Relaxed structures from a DFT study of an adlayer of atomic O on Si-terminated C54-TiSi2(111)

They can include metastable forms and reference structures, such as a clean host or a free molecule. Learned potentials proposed many of the starting structures, and made any amorphous part.

A slab (O18Si48Ti24), relaxed in rev-vdW-DF2 with the first 30 atoms held:
90
Lattice="11.8869 0 0 -3.2621 11.4608 0 0 0 22.5" pbc="T T F"
Si 0.07 2.651 6
Si 6.014 2.651 6
Si 2.945 6.471 6
Si 8.889 6.471 6
Si -0.123 10.292 6
Si 5.82 10.292 6
Si 3.042 1.896 6.934
Si 8.986 1.896 6.934
Si -0.026 5.716 6.934
Si 5.917 5.716 6.934
Si 2.849 9.536 6.934
Si 8.792 9.536 6.934
Ti 5.072 0.384 7.256
Ti 11.016 0.384 7.256
Ti 2.004 4.204 7.256
Ti 7.947 4.204 7.256
Ti -1.065 8.024 7.256
Ti 4.879 8.024 7.256
Ti -0.968 3.448 8.19
Ti 4.975 3.448 8.19
Ti 1.907 7.269 8.19
Ti 7.85 7.269 8.19
Ti -1.162 11.089 8.19
Ti 4.782 11.089 8.19
Si 1.062 1.936 8.512
Si 7.005 1.936 8.512
Si 3.937 5.757 8.512
Si 9.88 5.757 8.512
Si 0.868 9.577 8.512
Si 6.812 9.577 8.512
Si 3.998 1.246 9.383
Si 9.874 1.205 9.391
Si 0.903 5.048 9.376
Si 6.844 5.037 9.357
Si -2.134 8.863 9.425
Si 3.733 8.868 9.363
Si 2.92 3.538 9.71
Si 8.83 3.528 9.697
Si -0.187 7.273 9.701
Si 5.738 7.279 9.682
Si 2.649 11.13 9.658
Si 8.633 11.125 9.694
Si 0.078 2.772 10.596
Si 2.895 6.567 10.586
Si 8.827 6.582 10.62
Si -0.28 10.341 10.623
Si 5.659 10.251 10.595
Si 5.983 2.682 10.68
Ti 1.695 8.765 10.946
Ti 2.016 1.179 10.978
Ti 4.921 5.007 10.979
Ti 7.689 8.764 11.032
Ti 7.918 1.013 11.077
Ti -1.058 4.981 11.082
Ti 4.763 0.595 11.851
Si 9.965 2.395 11.85
Ti -1.222 8.197 11.911
Si 3.439 10.273 11.96
Si 0.97 6.395 12.117
Ti 1.923 3.737 12.187
Ti 8.094 4.106 12.217
Si 6.841 6.428 12.169
Ti 4.678 7.937 12.243
Ti 7.504 11.35 12.151
O 3.296 2.093 12.359
O 8.891 9.729 12.375
O 6.598 8.048 12.623
O 0.868 7.995 12.821
Si -1.751 10.816 12.798
Si 4.565 3.181 12.859
O 9.967 4.726 12.935
O 10.818 1.803 13.235
O 1.98 5.571 13.237
Si 3.716 5.607 13.239
Si 0.612 1.745 13.294
Si 9.554 6.327 13.291
O 7.883 5.942 13.436
O 4.313 9.771 13.408
O 5.401 1.836 13.541
Si 7.111 1.817 13.452
O -0.741 9.679 13.517
Si 5.207 11.194 13.534
O 1.193 3.135 13.849
O 7.477 3.362 13.822
O 4.01 7.106 13.809
Si 0.958 9.49 13.767
O 6.747 10.778 13.773
O 1.014 0.334 14.083
O 4.112 4.215 14.115
O 7.706 0.751 14.594

A slab (O18Si48Ti24), relaxed in rev-vdW-DF2 with the first 30 atoms held:
90
Lattice="11.8869 0 0 -3.2621 11.4608 0 0 0 22.5" pbc="T T F"
Si 0.07 2.651 6
Si 6.014 2.651 6
Si 2.945 6.471 6
Si 8.889 6.471 6
Si -0.123 10.292 6
Si 5.82 10.292 6
Si 3.042 1.896 6.934
Si 8.986 1.896 6.934
Si -0.026 5.716 6.934
Si 5.917 5.716 6.934
Si 2.849 9.536 6.934
Si 8.792 9.536 6.934
Ti 5.072 0.384 7.256
Ti 11.016 0.384 7.256
Ti 2.004 4.204 7.256
Ti 7.947 4.204 7.256
Ti -1.065 8.024 7.256
Ti 4.879 8.024 7.256
Ti -0.968 3.448 8.19
Ti 4.975 3.448 8.19
Ti 1.907 7.269 8.19
Ti 7.85 7.269 8.19
Ti -1.162 11.089 8.19
Ti 4.782 11.089 8.19
Si 1.062 1.936 8.512
Si 7.005 1.936 8.512
Si 3.937 5.757 8.512
Si 9.88 5.757 8.512
Si 0.868 9.577 8.512
Si 6.812 9.577 8.512
Si 4.013 1.231 9.396
Si 9.856 1.211 9.369
Si 0.936 5.03 9.416
Si 6.831 5.029 9.37
Si -2.163 8.849 9.418
Si 3.761 8.868 9.392
Si 2.923 3.47 9.636
Si 8.815 3.534 9.67
Si -0.186 7.252 9.688
Si 5.731 7.268 9.692
Si 2.655 11.109 9.675
Si 8.646 11.15 9.73
Si 0.061 2.815 10.566
Si 2.83 6.509 10.623
Si 8.736 6.529 10.645
Si -0.301 10.339 10.614
Si 5.693 10.282 10.621
Si 5.939 2.665 10.678
Ti 1.7 8.779 10.945
Ti 2.005 1.237 10.973
Ti 4.884 4.995 10.984
Ti 7.897 1.022 11.079
Ti -1.082 5.013 11.073
Ti 7.702 8.788 11.08
Si 9.921 2.415 11.78
Ti 4.723 0.609 11.863
Ti 1.983 3.962 11.885
Ti -1.219 8.034 11.896
Si 3.388 10.308 12.025
Ti 7.974 4.055 12.139
Si 0.966 6.45 12.19
Si 6.758 6.426 12.178
Ti 4.651 7.987 12.224
Ti 7.692 11.393 12.322
O 3.223 2.184 12.374
O 8.93 9.723 12.485
O 6.573 8.056 12.631
Si -1.513 10.599 12.587
O 0.781 8.103 12.83
Si 4.519 3.204 12.878
O 1.002 0.629 12.99
O 9.912 4.662 12.965
O 10.795 1.931 13.206
Si 9.372 6.192 13.155
Si 0.564 2.331 13.271
O 1.933 5.584 13.336
Si 3.67 5.614 13.283
O 4.371 9.796 13.406
Si 7.063 1.827 13.456
O 7.775 5.94 13.483
Si 5.225 11.246 13.515
O 5.35 1.844 13.552
O -1.7 7.414 13.75
O 7.431 3.371 13.806
O 4.001 7.124 13.791
O -0.426 10.28 13.783
Si 1.102 9.514 13.898
O 6.772 10.881 13.853
O 4.08 4.227 14.153
O 7.687 0.768 14.587

A slab (O18Si48Ti24), relaxed in rev-vdW-DF2 with the first 30 atoms held:
90
Lattice="11.8869 0 0 -3.2621 11.4608 0 0 0 22.5" pbc="T T F"
Si 0.07 2.651 6
Si 6.014 2.651 6
Si 2.945 6.471 6
Si 8.889 6.471 6
Si -0.123 10.292 6
Si 5.82 10.292 6
Si 3.042 1.896 6.934
Si 8.986 1.896 6.934
Si -0.026 5.716 6.934
Si 5.917 5.716 6.934
Si 2.849 9.536 6.934
Si 8.792 9.536 6.934
Ti 5.072 0.384 7.256
Ti 11.016 0.384 7.256
Ti 2.004 4.204 7.256
Ti 7.947 4.204 7.256
Ti -1.065 8.024 7.256
Ti 4.879 8.024 7.256
Ti -0.968 3.448 8.19
Ti 4.975 3.448 8.19
Ti 1.907 7.269 8.19
Ti 7.85 7.269 8.19
Ti -1.162 11.089 8.19
Ti 4.782 11.089 8.19
Si 1.062 1.936 8.512
Si 7.005 1.936 8.512
Si 3.937 5.757 8.512
Si 9.88 5.757 8.512
Si 0.868 9.577 8.512
Si 6.812 9.577 8.512
Si 3.744 8.892 9.347
Si 3.972 1.221 9.406
Si 9.906 1.189 9.389
Si 0.898 5.025 9.365
Si 6.889 5.026 9.38
Si -2.162 8.836 9.494
Si 8.836 3.44 9.709
Si 2.92 3.514 9.729
Si -0.194 7.3 9.683
Si 5.754 7.302 9.703
Si 2.662 11.14 9.655
Si 8.635 11.099 9.676
Si 5.899 2.643 10.615
Si 3.018 6.635 10.55
Si 8.76 6.554 10.621
Si -0.266 10.332 10.649
Si 5.632 10.296 10.577
Si -0.052 2.625 10.662
Ti -1.112 4.927 10.926
Ti 1.965 1.137 11.013
Ti 7.944 1.131 11.006
Ti 4.967 5.002 10.98
Ti 1.746 8.768 10.99
Ti 7.675 8.852 11.148
Si 1.028 6.16 11.79
Ti 10.689 0.189 11.873
Ti 4.824 0.519 11.884
Si 3.549 10.367 12.01
Ti 7.723 4.024 12.058
Si 9.912 2.641 12.152
Si 6.815 6.462 12.189
Ti -0.801 7.908 12.159
Ti 1.937 3.638 12.253
Ti 4.664 7.978 12.278
O 3.258 2.068 12.374
O 8.481 10.024 12.551
O 6.594 8.048 12.717
Si 4.569 3.133 12.841
O 9.899 4.289 12.905
O 1.081 8.4 12.924
Si -1.985 10.828 12.862
Si 9.514 5.934 13.007
O 1.954 5.529 13.101
Si 3.693 5.592 13.176
Si 0.758 10.007 13.299
Si 0.556 1.734 13.45
Si 7.088 1.795 13.413
O 10.77 1.819 13.421
O 7.899 5.847 13.384
O -0.946 9.645 13.436
O 4.465 9.781 13.414
O 5.385 1.798 13.553
Si 5.512 11.141 13.562
O 7.365 3.361 13.788
O -1.549 7.046 13.786
O 3.973 7.077 13.789
O 1.175 3.135 13.923
O 4.011 4.173 14.053
O 1.004 0.348 14.216
O 7.835 0.753 14.464

A slab (O21Si48Ti24), relaxed in rev-vdW-DF2 with the first 30 atoms held:
93
Lattice="11.8869 0 0 -3.2621 11.4608 0 0 0 22.5" pbc="T T F"
Si 0.07 2.651 6
Si 6.014 2.651 6
Si 2.945 6.471 6
Si 8.889 6.471 6
Si -0.123 10.292 6
Si 5.82 10.292 6
Si 3.042 1.896 6.934
Si 8.986 1.896 6.934
Si -0.026 5.716 6.934
Si 5.917 5.716 6.934
Si 2.849 9.536 6.934
Si 8.792 9.536 6.934
Ti 5.072 0.384 7.256
Ti 11.016 0.384 7.256
Ti 2.004 4.204 7.256
Ti 7.947 4.204 7.256
Ti -1.065 8.024 7.256
Ti 4.879 8.024 7.256
Ti -0.968 3.448 8.19
Ti 4.975 3.448 8.19
Ti 1.907 7.269 8.19
Ti 7.85 7.269 8.19
Ti -1.162 11.089 8.19
Ti 4.782 11.089 8.19
Si 1.062 1.936 8.512
Si 7.005 1.936 8.512
Si 3.937 5.757 8.512
Si 9.88 5.757 8.512
Si 0.868 9.577 8.512
Si 6.812 9.577 8.512
Si 3.98 1.228 9.368
Si 9.915 1.211 9.401
Si 0.93 5.029 9.357
Si 6.892 4.997 9.425
Si -2.168 8.848 9.38
Si 3.81 8.854 9.375
Si 5.734 7.224 9.65
Si 2.636 11.105 9.63
Si 8.856 3.462 9.712
Si -0.211 7.302 9.743
Si 8.639 11.142 9.661
Si 2.906 3.536 9.772
Si 5.942 2.637 10.644
Si 0.003 2.703 10.624
Si 2.957 6.556 10.649
Si -0.255 10.33 10.615
Si 5.687 10.296 10.577
Si 8.776 6.456 10.651
Ti 1.754 8.75 10.857
Ti 2.024 1.178 10.981
Ti -0.972 4.978 10.98
Ti 4.924 4.957 10.999
Ti 7.716 8.771 11.036
Ti 7.999 1.12 11.097
Ti 4.822 8.149 11.873
Si 3.55 10.28 11.91
Ti 10.786 0.105 12.009
Ti 4.758 0.438 12.008
Ti 7.709 4.085 12.035
Ti -1.481 8.241 11.952
Ti 1.689 4.275 12.059
Si 9.967 2.727 12.163
O 3.368 1.863 12.348
O 0.374 5.724 12.326
O 8.925 9.736 12.325
O 6.692 7.888 12.487
Si 1.434 6.986 12.815
Si -1.758 10.855 12.821
Si 4.502 3.029 12.876
O 9.829 4.407 12.878
Si 6.374 6.29 12.89
Si 9.276 5.998 12.992
Si 0.861 9.407 13.228
Si 0.692 1.855 13.254
O 4.431 9.768 13.345
O 10.899 1.982 13.379
Si 4.034 5.412 13.387
O 5.463 1.794 13.531
Si 7.143 1.808 13.477
O -0.794 9.659 13.496
Si 5.297 11.22 13.498
O 1.34 3.277 13.643
O 2.455 5.859 13.565
O -1.682 7.154 13.563
O 1.539 10.829 13.628
O 6.862 10.872 13.648
O 7.791 5.873 13.69
O 7.441 3.375 13.771
O 5.092 6.571 13.979
O 1.11 0.454 14.068
O 1.165 8.02 14.101
O 4.161 3.965 14.206
O 7.806 0.752 14.588

A slab (O21Si48Ti24), relaxed in rev-vdW-DF2 with the first 30 atoms held:
93
Lattice="11.8869 0 0 -3.2621 11.4608 0 0 0 22.5" pbc="T T F"
Si 0.07 2.651 6
Si 6.014 2.651 6
Si 2.945 6.471 6
Si 8.889 6.471 6
Si -0.123 10.292 6
Si 5.82 10.292 6
Si 3.042 1.896 6.934
Si 8.986 1.896 6.934
Si -0.026 5.716 6.934
Si 5.917 5.716 6.934
Si 2.849 9.536 6.934
Si 8.792 9.536 6.934
Ti 5.072 0.384 7.256
Ti 11.016 0.384 7.256
Ti 2.004 4.204 7.256
Ti 7.947 4.204 7.256
Ti -1.065 8.024 7.256
Ti 4.879 8.024 7.256
Ti -0.968 3.448 8.19
Ti 4.975 3.448 8.19
Ti 1.907 7.269 8.19
Ti 7.85 7.269 8.19
Ti -1.162 11.089 8.19
Ti 4.782 11.089 8.19
Si 1.062 1.936 8.512
Si 7.005 1.936 8.512
Si 3.937 5.757 8.512
Si 9.88 5.757 8.512
Si 0.868 9.577 8.512
Si 6.812 9.577 8.512
Si 4.016 1.167 9.415
Si 9.964 1.209 9.418
Si 6.915 5.033 9.383
Si 3.79 8.815 9.389
Si -2.133 8.861 9.381
Si 0.928 4.986 9.45
Si 8.66 11.097 9.65
Si 8.898 3.431 9.697
Si -0.219 7.229 9.71
Si 5.789 7.271 9.713
Si 2.756 11.101 9.745
Si 2.941 3.45 9.788
Si -0.084 2.607 10.622
Si 5.883 2.675 10.608
Si -0.281 10.285 10.596
Si 2.785 6.377 10.73
Si 8.726 6.515 10.652
Si 5.656 10.302 10.681
Ti 7.744 8.842 10.944
Ti 2.02 1.134 11.031
Ti 7.984 1.26 11.001
Ti -1.083 4.999 11.032
Ti 4.946 4.987 10.952
Ti 1.775 8.747 10.958
Ti 10.789 0.264 11.837
Ti 7.721 4.231 11.762
Ti 4.787 0.2 11.91
Ti 4.571 8.023 11.893
Ti -1.366 8.281 11.856
Ti 1.67 4.064 11.972
O 3.175 9.386 12.346
O 8.944 9.683 12.361
O 3.526 1.665 12.54
O 6.312 5.538 12.473
Si 4.548 2.971 12.629
Si 7.308 6.86 12.606
O 0.599 7.866 12.728
Si -1.792 10.824 12.91
Si 9.336 2.29 13.033
O 9.487 4.09 13.018
O 6.515 8.303 13.034
O 3.728 4.357 13.126
Si 3.195 5.954 13.099
Si 0.387 6.161 13.125
Si 6.92 1.63 13.333
Si 0.591 1.712 13.346
Si 9.817 5.772 13.281
Si 6.189 10.023 13.328
Si 0.751 9.511 13.394
O 10.819 1.74 13.603
O 1.244 3.151 13.622
O 4.213 7.087 13.577
O -0.899 9.56 13.681
O 6.125 0.186 13.796
O 5.731 2.735 13.758
O 8.416 6.485 13.808
Si 3.242 10.035 13.876
O 1.804 5.905 13.974
O 1.067 0.356 14.209
O 8.252 1.984 14.291
O -0.819 6.07 14.32
O 4.805 9.888 14.303
O 1.921 9.355 14.609

A slab (O21Si48Ti24), relaxed in rev-vdW-DF2 with the first 30 atoms held:
93
Lattice="11.8869 0 0 -3.2621 11.4608 0 0 0 22.5" pbc="T T F"
Si 0.07 2.651 6
Si 6.014 2.651 6
Si 2.945 6.471 6
Si 8.889 6.471 6
Si -0.123 10.292 6
Si 5.82 10.292 6
Si 3.042 1.896 6.934
Si 8.986 1.896 6.934
Si -0.026 5.716 6.934
Si 5.917 5.716 6.934
Si 2.849 9.536 6.934
Si 8.792 9.536 6.934
Ti 5.072 0.384 7.256
Ti 11.016 0.384 7.256
Ti 2.004 4.204 7.256
Ti 7.947 4.204 7.256
Ti -1.065 8.024 7.256
Ti 4.879 8.024 7.256
Ti -0.968 3.448 8.19
Ti 4.975 3.448 8.19
Ti 1.907 7.269 8.19
Ti 7.85 7.269 8.19
Ti -1.162 11.089 8.19
Ti 4.782 11.089 8.19
Si 1.062 1.936 8.512
Si 7.005 1.936 8.512
Si 3.937 5.757 8.512
Si 9.88 5.757 8.512
Si 0.868 9.577 8.512
Si 6.812 9.577 8.512
Si 3.995 1.205 9.376
Si 9.915 1.2 9.402
Si 0.931 5.017 9.359
Si 6.894 5.003 9.427
Si -2.167 8.848 9.383
Si 3.823 8.872 9.396
Si 5.742 7.227 9.649
Si 8.85 3.448 9.716
Si -0.217 7.286 9.727
Si 2.695 11.089 9.72
Si 8.648 11.135 9.665
Si 2.91 3.53 9.757
Si -0.022 2.686 10.632
Si 8.777 6.471 10.643
Si -0.248 10.328 10.613
Si 5.667 10.284 10.563
Si 5.915 2.631 10.653
Si 2.956 6.532 10.65
Ti 1.745 8.7 10.834
Ti 2.01 1.177 10.971
Ti -0.978 4.977 10.976
Ti 4.931 4.97 11.009
Ti 7.995 1.124 11.089
Ti 7.733 8.785 11.081
Ti 4.814 8.186 11.843
Ti 4.716 0.568 11.878
Ti -1.446 8.234 11.94
Ti 10.787 0.167 11.954
Ti 7.691 4.086 12.046
Ti 1.7 4.237 12.047
Si 9.95 2.734 12.18
O 3.321 1.913 12.349
O 0.368 5.684 12.332
Si 3.243 10.207 12.269
O 8.998 9.698 12.364
O 6.67 7.916 12.508
Si 1.432 6.933 12.804
Si -1.741 10.875 12.834
Si 4.499 3.042 12.883
O 9.81 4.417 12.879
Si 6.356 6.314 12.906
Si 9.282 6.018 12.98
Si 0.887 9.333 13.157
Si 0.662 1.863 13.28
O 10.878 2.011 13.413
Si 4.046 5.406 13.416
O 4.495 9.749 13.362
O 1.938 10.623 13.441
Si 5.327 11.243 13.413
O 5.425 1.753 13.517
Si 7.117 1.805 13.452
O 2.463 5.838 13.575
O -1.678 7.176 13.562
O -0.665 9.804 13.555
O 6.891 10.888 13.584
O 1.329 3.278 13.65
O 7.792 5.879 13.663
O 7.375 3.378 13.774
O 5.109 6.541 14.036
O 1.104 0.468 14.08
O 1.146 7.977 14.084
O 4.168 3.953 14.228
O 7.824 0.75 14.534

A slab (O21Si48Ti24), relaxed in rev-vdW-DF2 with the first 30 atoms held:
93
Lattice="11.8869 0 0 -3.2621 11.4608 0 0 0 22.5" pbc="T T F"
Si 0.07 2.651 6
Si 6.014 2.651 6
Si 2.945 6.471 6
Si 8.889 6.471 6
Si -0.123 10.292 6
Si 5.82 10.292 6
Si 3.042 1.896 6.934
Si 8.986 1.896 6.934
Si -0.026 5.716 6.934
Si 5.917 5.716 6.934
Si 2.849 9.536 6.934
Si 8.792 9.536 6.934
Ti 5.072 0.384 7.256
Ti 11.016 0.384 7.256
Ti 2.004 4.204 7.256
Ti 7.947 4.204 7.256
Ti -1.065 8.024 7.256
Ti 4.879 8.024 7.256
Ti -0.968 3.448 8.19
Ti 4.975 3.448 8.19
Ti 1.907 7.269 8.19
Ti 7.85 7.269 8.19
Ti -1.162 11.089 8.19
Ti 4.782 11.089 8.19
Si 1.062 1.936 8.512
Si 7.005 1.936 8.512
Si 3.937 5.757 8.512
Si 9.88 5.757 8.512
Si 0.868 9.577 8.512
Si 6.812 9.577 8.512
Si 3.995 1.205 9.376
Si 9.915 1.2 9.402
Si 0.93 5.016 9.359
Si 6.894 5.003 9.427
Si -2.168 8.848 9.383
Si 3.823 8.871 9.397
Si 5.742 7.227 9.65
Si 8.85 3.448 9.716
Si -0.218 7.285 9.728
Si 2.695 11.089 9.721
Si 8.648 11.136 9.664
Si 2.91 3.531 9.758
Si -0.021 2.685 10.632
Si 8.776 6.47 10.644
Si -0.248 10.328 10.613
Si 5.665 10.283 10.563
Si 5.915 2.63 10.652
Si 2.957 6.532 10.652
Ti 1.743 8.698 10.834
Ti 2.011 1.179 10.971
Ti -0.978 4.974 10.976
Ti 4.932 4.97 11.009
Ti 7.995 1.123 11.089
Ti 7.731 8.784 11.08
Ti 4.814 8.185 11.843
Ti 4.715 0.568 11.879
Ti -1.448 8.236 11.939
Ti 10.786 0.163 11.954
Ti 7.69 4.086 12.044
Ti 1.7 4.233 12.05
Si 9.949 2.733 12.181
O 3.321 1.915 12.35
O 0.368 5.681 12.333
Si 3.241 10.204 12.271
O 8.998 9.701 12.363
O 6.669 7.915 12.508
Si 1.43 6.931 12.806
Si -1.74 10.876 12.835
Si 4.501 3.043 12.883
O 9.81 4.416 12.879
Si 6.358 6.313 12.908
Si 9.279 6.017 12.982
Si 0.886 9.332 13.157
Si 0.661 1.863 13.28
O 10.876 2.01 13.413
Si 4.046 5.406 13.416
O 4.494 9.749 13.364
O 1.938 10.622 13.442
Si 5.326 11.243 13.413
O 5.426 1.753 13.518
Si 7.118 1.805 13.452
O 2.463 5.838 13.575
O -1.676 7.173 13.558
O -0.665 9.804 13.555
O 6.891 10.885 13.583
O 1.326 3.278 13.654
O 7.791 5.883 13.671
O 7.376 3.378 13.773
O 5.107 6.541 14.035
O 1.103 0.468 14.081
O 1.145 7.976 14.085
O 4.168 3.953 14.228
O 7.825 0.75 14.535

A slab (O24Si48Ti24), relaxed in rev-vdW-DF2 with the first 30 atoms held:
96
Lattice="11.8869 0 0 -3.2621 11.4608 0 0 0 22.5" pbc="T T F"
Si 0.07 2.651 6
Si 6.014 2.651 6
Si 2.945 6.471 6
Si 8.889 6.471 6
Si -0.123 10.292 6
Si 5.82 10.292 6
Si 3.042 1.896 6.934
Si 8.986 1.896 6.934
Si -0.026 5.716 6.934
Si 5.917 5.716 6.934
Si 2.849 9.536 6.934
Si 8.792 9.536 6.934
Ti 5.072 0.384 7.256
Ti 11.016 0.384 7.256
Ti 2.004 4.204 7.256
Ti 7.947 4.204 7.256
Ti -1.065 8.024 7.256
Ti 4.879 8.024 7.256
Ti -0.968 3.448 8.19
Ti 4.975 3.448 8.19
Ti 1.907 7.269 8.19
Ti 7.85 7.269 8.19
Ti -1.162 11.089 8.19
Ti 4.782 11.089 8.19
Si 1.062 1.936 8.512
Si 7.005 1.936 8.512
Si 3.937 5.757 8.512
Si 9.88 5.757 8.512
Si 0.868 9.577 8.512
Si 6.812 9.577 8.512
Si 3.989 1.179 9.422
Si 9.933 1.18 9.422
Si 0.921 5 9.421
Si 6.865 5 9.421
Si -2.147 8.82 9.421
Si 3.796 8.82 9.421
Si 2.951 3.449 9.743
Si 8.894 3.449 9.743
Si -0.118 7.27 9.743
Si 5.826 7.269 9.743
Si 2.757 11.089 9.743
Si 8.701 11.09 9.743
Si -0.057 2.686 10.591
Si 5.886 2.686 10.591
Si 2.818 6.506 10.591
Si 8.762 6.507 10.591
Si -0.25 10.327 10.59
Si 5.693 10.327 10.591
Ti 1.992 1.189 11.076
Ti 7.936 1.189 11.076
Ti -1.076 5.009 11.075
Ti 4.868 5.009 11.076
Ti 1.799 8.829 11.074
Ti 7.742 8.829 11.075
Ti 4.798 0.409 11.813
Ti 10.743 0.41 11.812
Ti 1.729 4.231 11.812
Ti 7.673 4.229 11.813
Ti -1.339 8.05 11.813
Ti 4.604 8.05 11.812
O 3.508 1.728 12.499
O 9.45 1.73 12.499
O 0.436 5.55 12.499
O 6.382 5.549 12.499
O -2.63 9.369 12.5
O 3.313 9.371 12.498
O 0.741 0.55 13.21
O 6.684 0.549 13.213
O 3.616 4.37 13.211
O 9.559 4.37 13.213
O 0.546 8.19 13.213
O 6.492 8.19 13.211
Si 0.91 2.325 13.624
Si 6.853 2.325 13.625
Si 3.784 6.145 13.624
Si 9.727 6.144 13.625
Si 0.716 9.965 13.626
Si 6.659 9.965 13.624
Si 3.724 2.755 13.78
Si 9.667 2.755 13.781
Si 0.654 6.575 13.78
Si 6.598 6.575 13.78
Si -2.413 10.396 13.78
Si 3.53 10.395 13.78
O -0.668 2.525 14.329
O 5.275 2.524 14.33
O 2.206 6.342 14.328
O 8.15 6.344 14.329
O -0.862 10.166 14.33
O 5.082 10.164 14.328
O 2.323 2.425 14.647
O 8.266 2.426 14.649
O -0.746 6.242 14.648
O 5.198 6.246 14.647
O 2.129 10.065 14.649
O 8.072 10.066 14.648

A slab (O24Si48Ti24), relaxed in rev-vdW-DF2 with the first 30 atoms held:
96
Lattice="11.8869 0 0 -3.2621 11.4608 0 0 0 22.5" pbc="T T F"
Si 0.07 2.651 6
Si 6.014 2.651 6
Si 2.945 6.471 6
Si 8.889 6.471 6
Si -0.123 10.292 6
Si 5.82 10.292 6
Si 3.042 1.896 6.934
Si 8.986 1.896 6.934
Si -0.026 5.716 6.934
Si 5.917 5.716 6.934
Si 2.849 9.536 6.934
Si 8.792 9.536 6.934
Ti 5.072 0.384 7.256
Ti 11.016 0.384 7.256
Ti 2.004 4.204 7.256
Ti 7.947 4.204 7.256
Ti -1.065 8.024 7.256
Ti 4.879 8.024 7.256
Ti -0.968 3.448 8.19
Ti 4.975 3.448 8.19
Ti 1.907 7.269 8.19
Ti 7.85 7.269 8.19
Ti -1.162 11.089 8.19
Ti 4.782 11.089 8.19
Si 1.062 1.936 8.512
Si 7.005 1.936 8.512
Si 3.937 5.757 8.512
Si 9.88 5.757 8.512
Si 0.868 9.577 8.512
Si 6.812 9.577 8.512
Si -2.143 8.852 9.313
Si 3.971 1.244 9.402
Si 9.926 1.151 9.419
Si 0.875 5.027 9.44
Si 6.879 5.019 9.384
Si 3.814 8.825 9.447
Si 8.674 11.149 9.636
Si 8.816 3.424 9.684
Si -0.139 7.313 9.718
Si 5.785 7.255 9.707
Si 2.76 11.093 9.712
Si 2.91 3.479 9.767
Si -0.172 10.424 10.524
Si -0.075 2.649 10.565
Si 5.967 2.694 10.606
Si 2.778 6.441 10.744
Si 8.827 6.545 10.659
Si 5.704 10.189 10.841
Ti 7.811 8.805 10.923
Ti 4.928 4.974 10.985
Ti 8.002 1.093 11.068
Ti 1.983 1.219 11.124
Ti 1.827 8.852 11.106
Ti -1.202 4.901 11.171
Ti 4.843 0.54 11.739
Ti -1.282 8.368 11.725
Ti 10.987 0.179 11.905
Ti 1.603 4.272 11.852
Ti 7.707 4.308 11.861
Ti 4.628 7.903 11.911
O -2.727 9.737 12.171
O 9.532 1.378 12.497
O 3.491 1.673 12.534
O 6.269 5.676 12.451
O 3.299 9.299 12.514
O 0.136 5.496 12.578
O 9.521 3.989 12.717
Si 7.213 7.044 12.791
O 0.588 8.229 12.987
O 6.585 0.619 13.07
O 0.797 0.594 13.193
O 3.435 4.303 13.161
Si 3.238 6.086 13.255
Si 6.234 9.769 13.39
Si 0.742 10.008 13.411
Si 0.867 2.289 13.629
Si 6.797 2.435 13.576
Si 9.653 2.597 13.603
Si 0.405 6.668 13.717
O 6.135 8.108 13.674
Si 3.401 10.479 13.664
Si 3.647 2.738 13.793
Si -2.505 10.273 13.764
O -0.77 10.343 13.935
O 7.588 10.613 13.899
O 8.311 6.554 13.962
Si 9.713 7.479 13.979
O -0.704 2.514 14.272
O 5.214 2.574 14.319
O 1.895 6.284 14.282
O 4.921 10.348 14.259
O 8.246 2.382 14.511
O 2.01 10.189 14.544
O 2.258 2.414 14.665
O 9.258 8.912 14.738
O -0.847 6.755 14.773

A slab (O25Si48Ti24), relaxed in rev-vdW-DF2 with the first 30 atoms held:
97
Lattice="11.8869 0 0 -3.2621 11.4608 0 0 0 22.5" pbc="T T F"
Si 0.07 2.651 6
Si 6.014 2.651 6
Si 2.945 6.471 6
Si 8.889 6.471 6
Si -0.123 10.292 6
Si 5.82 10.292 6
Si 3.042 1.896 6.934
Si 8.986 1.896 6.934
Si -0.026 5.716 6.934
Si 5.917 5.716 6.934
Si 2.849 9.536 6.934
Si 8.792 9.536 6.934
Ti 5.072 0.384 7.256
Ti 11.016 0.384 7.256
Ti 2.004 4.204 7.256
Ti 7.947 4.204 7.256
Ti -1.065 8.024 7.256
Ti 4.879 8.024 7.256
Ti -0.968 3.448 8.19
Ti 4.975 3.448 8.19
Ti 1.907 7.269 8.19
Ti 7.85 7.269 8.19
Ti -1.162 11.089 8.19
Ti 4.782 11.089 8.19
Si 1.062 1.936 8.512
Si 7.005 1.936 8.512
Si 3.937 5.757 8.512
Si 9.88 5.757 8.512
Si 0.868 9.577 8.512
Si 6.812 9.577 8.512
Si 0.927 5.117 9.343
Si 4.009 1.169 9.421
Si 9.979 1.302 9.404
Si -2.189 8.836 9.427
Si 3.812 8.806 9.439
Si 6.836 5.001 9.473
Si 2.92 3.379 9.572
Si 8.874 3.479 9.685
Si 5.778 7.236 9.737
Si -0.167 7.299 9.718
Si 8.685 11.12 9.731
Si 2.789 11.084 9.843
Si 5.846 10.652 10.451
Si -0.092 2.72 10.579
Si 5.826 2.705 10.586
Si 8.722 6.485 10.574
Si 2.789 6.536 10.663
Si -0.324 10.259 10.669
Ti -1.096 5.015 10.943
Ti 1.966 1.201 11.028
Ti 7.93 1.351 11.108
Ti 1.881 8.922 11.102
Ti 4.775 4.941 11.241
Ti 7.697 8.796 11.196
Ti 1.808 4.269 11.548
Ti 4.72 0.516 11.871
Ti 7.737 4.105 11.889
O 5.595 9.653 11.88
Ti 11.072 0.545 11.97
Ti 4.932 7.766 12.043
Ti -1.337 7.927 11.963
Si 10.039 2.853 12.245
O 3.368 4.177 12.618
O 9.117 9.237 12.58
O 3.214 1.601 12.713
Si 1.629 6.588 12.749
O 6.884 7.733 12.742
Si -1.622 10.424 12.663
O 0.942 0.429 12.762
O 9.634 4.541 12.767
O 0.685 7.999 12.835
O 0.527 5.141 12.908
Si 5.436 11.112 12.943
O 6.14 1.185 12.993
O 5.218 5.988 13.225
Si 7.045 6.145 13.151
Si 5.89 2.767 13.353
Si 0.938 9.666 13.428
O -0.683 2.68 13.526
O -1.493 6.944 13.541
O 6.952 11.236 13.491
Si 3.17 2.941 13.69
O 7.286 3.483 13.696
Si 3.397 9.324 13.733
O -0.567 10.138 13.922
Si 0.176 3.935 14.12
Si 9.738 5.599 14.104
O 2.538 6.376 14.069
O 4.343 10.626 14.05
O 4.406 8.093 14.23
O 4.627 2.898 14.44
O 1.704 3.31 14.433
O 8.165 5.959 14.444
Si 4.141 6.461 14.596
O 2.006 9.445 14.664
O -0.954 4.796 14.998
O 4.524 5.776 15.902
